Relaxed structures from a DFT study of AlMe2Cl adsorbed on bare θ-TaN(0001), ending in Ta

They can include metastable forms and reference structures, such as a clean host or a free molecule. Learned potentials proposed many of the starting structures, and made any amorphous part.

A slab (AlC2ClH6N36Ta48), relaxed in r2SCAN+rVV10 with the first 36 atoms held:
94
Lattice="10.1499 0 0 -5.0749 8.79 0 0 0 30" pbc="T T F"
Ta 0 0 5
Ta 5.075 0 5
Ta 2.537 1.465 5
Ta 7.612 1.465 5
Ta 0 2.93 5
Ta 5.075 2.93 5
Ta -2.537 4.395 5
Ta 2.537 4.395 5
Ta 0 5.86 5
Ta 5.075 5.86 5
Ta -2.537 7.325 5
Ta 2.537 7.325 5
N 3.383 0 6.44
N 8.458 0 6.44
N 0.846 1.465 6.44
N 5.921 1.465 6.44
N -1.692 2.93 6.44
N 3.383 2.93 6.44
N 0.846 4.395 6.44
N 5.921 4.395 6.44
N -1.692 5.86 6.44
N 3.383 5.86 6.44
N -4.229 7.325 6.44
N 0.846 7.325 6.44
Ta 0 0 7.88
Ta 5.075 0 7.88
Ta 2.537 1.465 7.88
Ta 7.612 1.465 7.88
Ta 0 2.93 7.88
Ta 5.075 2.93 7.88
Ta -2.537 4.395 7.88
Ta 2.537 4.395 7.88
Ta 0 5.86 7.88
Ta 5.075 5.86 7.88
Ta -2.537 7.325 7.88
Ta 2.537 7.325 7.88
N 8.456 0.002 9.321
N 0.844 1.466 9.32
N 5.922 1.467 9.328
N 3.386 2.929 9.321
N 8.453 2.929 9.327
N 0.844 4.393 9.321
N 5.923 4.391 9.327
N -1.693 5.857 9.322
N 3.385 5.859 9.32
N 0.844 7.326 9.321
N 5.92 7.323 9.321
N -1.691 8.789 9.321
Ta 5.077 0.004 10.771
Ta 10.147 0.002 10.761
Ta 2.539 1.465 10.761
Ta 7.61 1.467 10.782
Ta -0.007 2.931 10.769
Ta 5.078 2.928 10.782
Ta 2.54 4.394 10.762
Ta 7.611 4.392 10.782
Ta -0.002 5.857 10.764
Ta 5.079 5.855 10.769
Ta -2.539 7.322 10.764
Ta 2.537 7.326 10.761
N 0.845 1.468 12.165
N 5.923 1.469 12.213
N 3.371 2.927 12.177
N 8.451 2.929 12.206
N 0.849 4.391 12.168
N 5.924 4.389 12.206
N -1.686 5.87 12.18
N 3.386 5.861 12.166
N 0.842 7.32 12.169
N 5.916 7.326 12.168
N -1.695 8.784 12.169
N 3.387 8.778 12.177
Ta 2.507 1.459 13.626
Ta 0.03 2.919 13.643
Ta 2.513 4.393 13.629
Ta 0.023 5.889 13.637
Ta 5.05 5.881 13.643
Ta 2.548 7.296 13.626
Ta -2.524 7.36 13.637
Ta -0.013 8.768 13.643
Ta 5.085 8.768 13.629
Ta 7.641 1.425 13.707
Ta 5.026 2.934 13.707
Ta -2.517 4.43 13.704
H 8.284 0.57 15.682
H 3.962 3.061 15.68
Al 6.701 2.816 15.867
Cl -2.337 4.751 16.259
C 7.823 1.287 16.417
C 4.814 3.021 16.415
H 7.209 0.629 17.039
H 8.68 1.654 16.987
H 4.553 2.159 17.036
H 4.702 3.945 16.986

A slab (AlC2ClH6N36Ta48), relaxed in r2SCAN+rVV10 with the first 36 atoms held:
94
Lattice="10.1499 0 0 -5.0749 8.79 0 0 0 30" pbc="T T F"
Ta 0 0 5
Ta 5.075 0 5
Ta 2.537 1.465 5
Ta 7.612 1.465 5
Ta 0 2.93 5
Ta 5.075 2.93 5
Ta -2.537 4.395 5
Ta 2.537 4.395 5
Ta 0 5.86 5
Ta 5.075 5.86 5
Ta -2.537 7.325 5
Ta 2.537 7.325 5
N 3.383 0 6.44
N 8.458 0 6.44
N 0.846 1.465 6.44
N 5.921 1.465 6.44
N -1.692 2.93 6.44
N 3.383 2.93 6.44
N 0.846 4.395 6.44
N 5.921 4.395 6.44
N -1.692 5.86 6.44
N 3.383 5.86 6.44
N -4.229 7.325 6.44
N 0.846 7.325 6.44
Ta 0 0 7.88
Ta 5.075 0 7.88
Ta 2.537 1.465 7.88
Ta 7.612 1.465 7.88
Ta 0 2.93 7.88
Ta 5.075 2.93 7.88
Ta -2.537 4.395 7.88
Ta 2.537 4.395 7.88
Ta 0 5.86 7.88
Ta 5.075 5.86 7.88
Ta -2.537 7.325 7.88
Ta 2.537 7.325 7.88
N 8.458 0.001 9.323
N 0.845 1.464 9.322
N 5.92 1.466 9.322
N 3.385 2.928 9.323
N 8.455 2.932 9.323
N 0.846 4.395 9.319
N 5.921 4.393 9.329
N -1.696 5.86 9.325
N 3.385 5.859 9.321
N 0.845 7.325 9.322
N 5.921 7.322 9.324
N -1.693 8.786 9.325
Ta 0.002 0.001 10.767
Ta 2.536 1.458 10.766
Ta 7.611 1.47 10.767
Ta -0.001 2.931 10.762
Ta 5.076 2.928 10.773
Ta 2.541 4.393 10.761
Ta 7.609 4.397 10.781
Ta -0.001 5.86 10.762
Ta 5.076 5.856 10.774
Ta -2.542 7.323 10.777
Ta 2.538 7.327 10.763
Ta -0.001 8.788 10.767
N 8.464 0.003 12.177
N 0.838 1.474 12.183
N 5.923 1.459 12.182
N -1.691 2.934 12.186
N 3.375 2.918 12.176
N 0.859 4.382 12.165
N 5.918 4.387 12.221
N -1.7 5.871 12.201
N 3.381 5.859 12.175
N 0.855 7.329 12.176
N 5.909 7.33 12.185
N -1.693 8.789 12.191
Ta 5.095 0.005 13.646
Ta 7.638 1.435 13.64
Ta 2.548 1.507 13.635
Ta -0.013 2.947 13.639
Ta 2.499 4.388 13.631
Ta 0.004 5.858 13.604
Ta 2.558 7.302 13.647
Ta 5.045 8.785 13.643
Ta 5.058 2.853 13.651
Ta -2.482 4.395 13.674
Ta 5.025 5.892 13.65
Ta -2.551 7.377 13.707
H -3.41 8.55 15.318
Cl 5.89 4.371 15.475
Al -1.093 6.805 15.889
C -2.904 7.827 16.062
H -3.697 7.296 16.59
H -2.459 8.563 16.745
H 0.362 5.772 17.723
C -0.508 6.43 17.714
H -0.234 7.359 18.223
H -1.306 5.956 18.292

A slab (AlC2ClH6N36Ta48), relaxed in r2SCAN+rVV10 with the first 36 atoms held:
94
Lattice="10.1499 0 0 -5.0749 8.79 0 0 0 30" pbc="T T F"
Ta 0 0 5
Ta 5.075 0 5
Ta 2.537 1.465 5
Ta 7.612 1.465 5
Ta 0 2.93 5
Ta 5.075 2.93 5
Ta -2.537 4.395 5
Ta 2.537 4.395 5
Ta 0 5.86 5
Ta 5.075 5.86 5
Ta -2.537 7.325 5
Ta 2.537 7.325 5
N 3.383 0 6.44
N 8.458 0 6.44
N 0.846 1.465 6.44
N 5.921 1.465 6.44
N -1.692 2.93 6.44
N 3.383 2.93 6.44
N 0.846 4.395 6.44
N 5.921 4.395 6.44
N -1.692 5.86 6.44
N 3.383 5.86 6.44
N -4.229 7.325 6.44
N 0.846 7.325 6.44
Ta 0 0 7.88
Ta 5.075 0 7.88
Ta 2.537 1.465 7.88
Ta 7.612 1.465 7.88
Ta 0 2.93 7.88
Ta 5.075 2.93 7.88
Ta -2.537 4.395 7.88
Ta 2.537 4.395 7.88
Ta 0 5.86 7.88
Ta 5.075 5.86 7.88
Ta -2.537 7.325 7.88
Ta 2.537 7.325 7.88
N 3.385 0.001 9.322
N 8.454 0 9.322
N 0.841 1.466 9.322
N 5.921 1.464 9.327
N 3.385 2.928 9.321
N 8.456 2.929 9.326
N 0.844 4.394 9.325
N 5.924 4.393 9.323
N -1.69 5.86 9.324
N 3.385 5.857 9.321
N 0.845 7.325 9.323
N 5.919 7.323 9.322
Ta 5.074 0.001 10.774
Ta 2.534 1.466 10.762
Ta 7.612 1.465 10.777
Ta -0.008 2.931 10.773
Ta 5.077 2.929 10.769
Ta -2.536 4.396 10.775
Ta 2.537 4.391 10.764
Ta 0.004 5.864 10.769
Ta 5.081 5.855 10.768
Ta -2.535 7.328 10.764
Ta 2.539 7.322 10.764
Ta 5.065 8.787 10.762
N 3.379 0.009 12.191
N 0.814 1.461 12.169
N 5.915 1.458 12.203
N 3.374 2.921 12.176
N 8.453 2.933 12.198
N 0.846 4.394 12.187
N 5.938 4.396 12.198
N 3.4 5.836 12.168
N -1.673 5.891 12.174
N 0.851 7.329 12.189
N 5.916 7.326 12.18
N 3.374 8.771 12.184
Ta 2.433 1.482 13.617
Ta -2.495 4.431 13.639
Ta 2.563 4.386 13.636
Ta 2.567 7.247 13.618
Ta -2.557 7.368 13.632
Ta 5.075 8.78 13.632
Ta 7.603 1.435 13.692
Ta -0.012 2.925 13.672
Ta 5.059 2.937 13.655
Ta -0.009 5.879 13.653
Ta 5.089 5.853 13.659
Ta -0.005 8.775 13.669
H 4.045 1.502 14.513
H 1.896 8.645 14.628
C 5.96 1.554 15.133
Cl -0.704 4.49 15.585
H 5.542 0.864 15.891
Al 6.654 3.208 15.889
C 6.949 3.522 17.785
H 7.102 4.579 18.006
H 7.83 2.976 18.132
H 6.093 3.174 18.368

A slab (AlC2ClH6N36Ta48), relaxed in rev-vdW-DF2 with the first 36 atoms held:
94
Lattice="10.1844 0 0 -5.0922 8.8199 0 0 0 30.102" pbc="T T F"
Ta 0 0 5.017
Ta 5.092 0 5.017
Ta 2.546 1.47 5.017
Ta 7.638 1.47 5.017
Ta 0 2.94 5.017
Ta 5.092 2.94 5.017
Ta -2.546 4.41 5.017
Ta 2.546 4.41 5.017
Ta 0 5.88 5.017
Ta 5.092 5.88 5.017
Ta -2.546 7.35 5.017
Ta 2.546 7.35 5.017
N 3.394 0 6.462
N 8.487 0 6.462
N 0.849 1.47 6.462
N 5.941 1.47 6.462
N -1.698 2.94 6.462
N 3.395 2.94 6.462
N 0.849 4.41 6.462
N 5.941 4.41 6.462
N -1.698 5.88 6.462
N 3.394 5.88 6.462
N -4.243 7.35 6.462
N 0.849 7.35 6.462
Ta 0 0 7.907
Ta 5.092 0 7.907
Ta 2.546 1.47 7.907
Ta 7.638 1.47 7.907
Ta 0 2.94 7.907
Ta 5.092 2.94 7.907
Ta -2.546 4.41 7.907
Ta 2.546 4.41 7.907
Ta 0 5.88 7.907
Ta 5.092 5.88 7.907
Ta -2.546 7.35 7.907
Ta 2.546 7.35 7.907
N 3.393 0.002 9.354
N 8.486 0 9.354
N 0.852 1.47 9.354
N 5.938 1.473 9.355
N -1.698 2.94 9.352
N 3.395 2.939 9.362
N 0.852 4.409 9.354
N 5.938 4.406 9.355
N -1.698 5.879 9.354
N 3.393 5.876 9.354
N -4.244 7.349 9.351
N 0.848 7.35 9.351
Ta 0.003 0 10.799
Ta 5.09 0.005 10.802
Ta 2.548 1.472 10.817
Ta 7.636 1.474 10.802
Ta 0.004 2.94 10.802
Ta 5.088 2.94 10.819
Ta 2.548 4.407 10.817
Ta 7.636 4.407 10.801
Ta 0.003 5.879 10.799
Ta 5.09 5.876 10.802
Ta 2.545 7.348 10.799
Ta -2.548 7.351 10.8
N 8.485 0.002 12.204
N 0.848 1.467 12.223
N 5.942 1.472 12.225
N -1.693 2.939 12.213
N 0.848 4.412 12.224
N 5.941 4.406 12.224
N -1.699 5.875 12.204
N 3.394 5.884 12.221
N 5.937 7.346 12.212
N 0.844 7.353 12.21
N -1.697 8.813 12.222
N 3.395 2.939 12.274
Ta 2.522 1.431 13.738
Ta 7.662 1.453 13.688
Ta -0.023 2.939 13.67
Ta -2.525 4.424 13.686
Ta 2.522 4.447 13.739
Ta -0.025 5.884 13.675
Ta 5.103 5.905 13.669
Ta -2.539 7.322 13.678
Ta 2.549 7.374 13.678
Ta 0.016 8.787 13.671
Ta 5.066 8.818 13.674
Ta 5.142 2.941 13.757
H 2.023 0.423 15.682
H 2.021 5.437 15.716
Al 3.215 2.935 15.92
Cl 5.441 2.915 16.348
C 2.41 1.184 16.428
C 2.399 4.67 16.457
H 3.145 0.615 17.018
H 1.518 1.405 17.037
H 1.505 4.437 17.058
H 3.131 5.232 17.057

A slab (AlC2ClH6N36Ta48), relaxed in vdW-DF2 with the first 36 atoms held:
94
Lattice="10.427 0 0 -5.2135 9.03 0 0 0 30.819" pbc="T T F"
Ta 0 0 5.137
Ta 5.214 0 5.137
Ta 2.606 1.505 5.137
Ta 7.82 1.505 5.137
Ta 0 3.01 5.137
Ta 5.214 3.01 5.137
Ta -2.606 4.515 5.137
Ta 2.606 4.515 5.137
Ta 0 6.02 5.137
Ta 5.213 6.02 5.137
Ta -2.606 7.525 5.137
Ta 2.606 7.525 5.137
N 3.475 0 6.616
N 8.689 0 6.616
N 0.869 1.505 6.616
N 6.083 1.505 6.616
N -1.738 3.01 6.616
N 3.475 3.01 6.616
N 0.869 4.515 6.616
N 6.083 4.515 6.616
N -1.738 6.02 6.616
N 3.475 6.02 6.616
N -4.345 7.525 6.616
N 0.869 7.525 6.616
Ta 0 0 8.095
Ta 5.214 0 8.095
Ta 2.606 1.505 8.095
Ta 7.82 1.505 8.095
Ta 0 3.01 8.095
Ta 5.214 3.01 8.095
Ta -2.606 4.515 8.095
Ta 2.606 4.515 8.095
Ta 0 6.02 8.095
Ta 5.213 6.02 8.095
Ta -2.606 7.525 8.095
Ta 2.606 7.525 8.095
N 3.474 0.002 9.579
N 8.688 0.001 9.576
N 0.873 1.505 9.578
N 6.08 1.507 9.579
N 3.477 3.006 9.584
N 8.688 3.009 9.574
N 0.87 4.514 9.574
N 6.08 4.51 9.578
N -1.739 6.019 9.576
N 3.475 6.019 9.574
N -4.345 7.525 9.573
N 0.868 7.526 9.574
Ta 0.004 0.001 11.057
Ta 5.21 0.006 11.066
Ta 2.61 1.503 11.081
Ta 7.818 1.51 11.063
Ta 0.004 3.011 11.059
Ta 5.21 3.006 11.082
Ta 2.609 4.512 11.064
Ta 7.817 4.51 11.06
Ta -0.001 6.019 11.055
Ta 5.211 6.017 11.057
Ta -2.61 7.526 11.06
Ta 2.606 7.527 11.056
N 8.692 0.007 12.491
N 0.874 1.504 12.512
N 6.087 1.508 12.514
N -1.73 3.01 12.499
N 0.862 4.516 12.495
N 6.078 4.508 12.511
N -1.747 6.014 12.49
N 3.477 6.029 12.489
N 0.862 7.527 12.491
N 6.074 7.518 12.496
N -1.742 9.021 12.513
N 3.478 2.996 12.556
Ta 10.394 0.003 14.001
Ta 7.859 1.487 14.024
Ta -0.013 3.013 14.007
Ta -2.586 4.536 14.014
Ta 2.591 4.534 13.994
Ta 0.002 6.021 14.01
Ta 5.214 6.034 14.001
Ta -2.607 7.49 14.009
Ta 2.602 7.521 14.015
Ta 0.024 8.972 14.011
Ta 2.568 1.48 14.111
Ta 5.259 3.029 14.126
H 2.149 0.334 16.12
Al 3.157 3.057 16.419
Cl 5.566 2.748 16.661
C 2.505 1.148 16.78
H 3.301 0.694 17.378
H 1.639 1.361 17.416
H 3.2 5.262 17.795
C 2.702 4.295 17.899
H 1.624 4.471 17.94
H 3.014 3.85 18.849

A slab (AlC2ClH6N36Ta48), relaxed in rev-vdW-DF2 with the first 36 atoms held:
94
Lattice="10.1844 0 0 -5.0922 8.8199 0 0 0 30.102" pbc="T T F"
Ta 0 0 5.017
Ta 5.092 0 5.017
Ta 2.546 1.47 5.017
Ta 7.638 1.47 5.017
Ta 0 2.94 5.017
Ta 5.092 2.94 5.017
Ta -2.546 4.41 5.017
Ta 2.546 4.41 5.017
Ta 0 5.88 5.017
Ta 5.092 5.88 5.017
Ta -2.546 7.35 5.017
Ta 2.546 7.35 5.017
N 3.394 0 6.462
N 8.487 0 6.462
N 0.849 1.47 6.462
N 5.941 1.47 6.462
N -1.698 2.94 6.462
N 3.395 2.94 6.462
N 0.849 4.41 6.462
N 5.941 4.41 6.462
N -1.698 5.88 6.462
N 3.394 5.88 6.462
N -4.243 7.35 6.462
N 0.849 7.35 6.462
Ta 0 0 7.907
Ta 5.092 0 7.907
Ta 2.546 1.47 7.907
Ta 7.638 1.47 7.907
Ta 0 2.94 7.907
Ta 5.092 2.94 7.907
Ta -2.546 4.41 7.907
Ta 2.546 4.41 7.907
Ta 0 5.88 7.907
Ta 5.092 5.88 7.907
Ta -2.546 7.35 7.907
Ta 2.546 7.35 7.907
N 3.397 0 9.354
N 8.484 0 9.352
N 0.845 1.471 9.352
N 5.94 1.471 9.357
N 3.397 2.94 9.355
N 8.486 2.94 9.357
N 0.848 4.409 9.358
N 5.943 4.409 9.356
N -1.696 5.879 9.356
N 3.396 5.879 9.355
N 0.848 7.35 9.353
N 5.939 7.347 9.354
Ta 5.093 0.001 10.806
Ta 2.545 1.47 10.798
Ta 7.639 1.47 10.806
Ta -0.005 2.941 10.807
Ta 5.094 2.941 10.809
Ta -2.545 4.411 10.811
Ta 2.546 4.408 10.804
Ta 0.003 5.883 10.805
Ta 5.094 5.877 10.808
Ta 2.546 7.35 10.803
Ta -2.544 7.351 10.8
Ta 5.085 8.816 10.797
N 3.385 0.007 12.222
N 0.825 1.467 12.209
N 5.941 1.461 12.245
N 3.39 2.931 12.224
N -1.7 2.95 12.236
N 0.852 4.408 12.231
N 5.953 4.407 12.244
N -1.68 5.906 12.22
N 3.396 5.873 12.226
N 0.851 7.348 12.222
N 5.937 7.345 12.224
N 3.394 8.806 12.218
Ta 0.003 -0.001 13.671
Ta 7.654 1.445 13.711
Ta 2.459 1.478 13.658
Ta 0.017 2.942 13.707
Ta 5.086 2.918 13.703
Ta -2.518 4.427 13.682
Ta 2.579 4.41 13.69
Ta 0.001 5.916 13.696
Ta 5.111 5.861 13.709
Ta 2.541 7.284 13.674
Ta -2.58 7.378 13.675
Ta -0.01 8.8 13.703
H 4.054 1.501 14.627
H 3.427 8.77 14.794
C 6.068 1.416 15.148
Cl -0.719 4.493 15.622
Al 6.669 3.141 15.928
H 5.648 0.769 15.952
C 6.972 3.426 17.839
H 7.046 4.496 18.081
H 7.907 2.94 18.159
H 6.149 2.996 18.43

A slab (AlC2ClH6N36Ta48), relaxed in vdW-DF2 with the first 36 atoms held:
94
Lattice="10.427 0 0 -5.2135 9.03 0 0 0 30.819" pbc="T T F"
Ta 0 0 5.137
Ta 5.214 0 5.137
Ta 2.606 1.505 5.137
Ta 7.82 1.505 5.137
Ta 0 3.01 5.137
Ta 5.214 3.01 5.137
Ta -2.606 4.515 5.137
Ta 2.606 4.515 5.137
Ta 0 6.02 5.137
Ta 5.213 6.02 5.137
Ta -2.606 7.525 5.137
Ta 2.606 7.525 5.137
N 3.475 0 6.616
N 8.689 0 6.616
N 0.869 1.505 6.616
N 6.083 1.505 6.616
N -1.738 3.01 6.616
N 3.475 3.01 6.616
N 0.869 4.515 6.616
N 6.083 4.515 6.616
N -1.738 6.02 6.616
N 3.475 6.02 6.616
N -4.345 7.525 6.616
N 0.869 7.525 6.616
Ta 0 0 8.095
Ta 5.214 0 8.095
Ta 2.606 1.505 8.095
Ta 7.82 1.505 8.095
Ta 0 3.01 8.095
Ta 5.214 3.01 8.095
Ta -2.606 4.515 8.095
Ta 2.606 4.515 8.095
Ta 0 6.02 8.095
Ta 5.213 6.02 8.095
Ta -2.606 7.525 8.095
Ta 2.606 7.525 8.095
N 3.478 0 9.576
N 8.686 0 9.575
N 0.865 1.506 9.575
N 6.081 1.506 9.581
N 3.478 3.009 9.578
N 8.687 3.01 9.58
N 0.868 4.513 9.581
N 6.084 4.514 9.58
N -1.737 6.018 9.579
N 3.476 6.019 9.577
N 0.868 7.525 9.576
N 6.08 7.522 9.577
Ta 5.214 0.001 11.065
Ta 2.609 1.505 11.056
Ta 7.821 1.505 11.065
Ta -0.006 3.011 11.067
Ta 5.216 3.011 11.068
Ta -2.605 4.515 11.072
Ta 2.606 4.513 11.061
Ta 0.002 6.02 11.064
Ta 5.215 6.018 11.065
Ta -2.604 7.525 11.057
Ta 2.606 7.526 11.06
Ta 5.206 9.027 11.054
N 3.468 0.004 12.506
N 0.847 1.502 12.495
N 6.082 1.497 12.536
N 3.472 3.003 12.509
N 8.682 3.017 12.523
N 0.869 4.509 12.516
N 6.096 4.51 12.535
N -1.719 6.046 12.505
N 3.473 6.013 12.507
N 0.868 7.519 12.509
N 6.08 7.523 12.507
N 3.474 9.02 12.5
Ta 2.485 1.515 13.99
Ta 7.836 1.475 14.048
Ta 0.019 3.004 14.045
Ta 5.206 2.997 14.039
Ta -2.585 4.534 14.024
Ta 2.65 4.51 14.015
Ta 5.233 6.002 14.037
Ta 0.002 6.073 14.034
Ta 2.605 7.444 14.002
Ta -2.642 7.556 14.001
Ta -0.002 8.998 14.034
Ta 5.214 9.022 14
H 4.146 1.514 14.864
H 3.51 8.962 15.113
C 6.227 1.456 15.508
Cl -0.674 4.614 16.041
H 5.814 0.84 16.322
Al 6.839 3.187 16.281
C 7.109 3.479 18.212
H 7.22 4.54 18.447
H 8.008 2.96 18.556
H 6.26 3.09 18.781
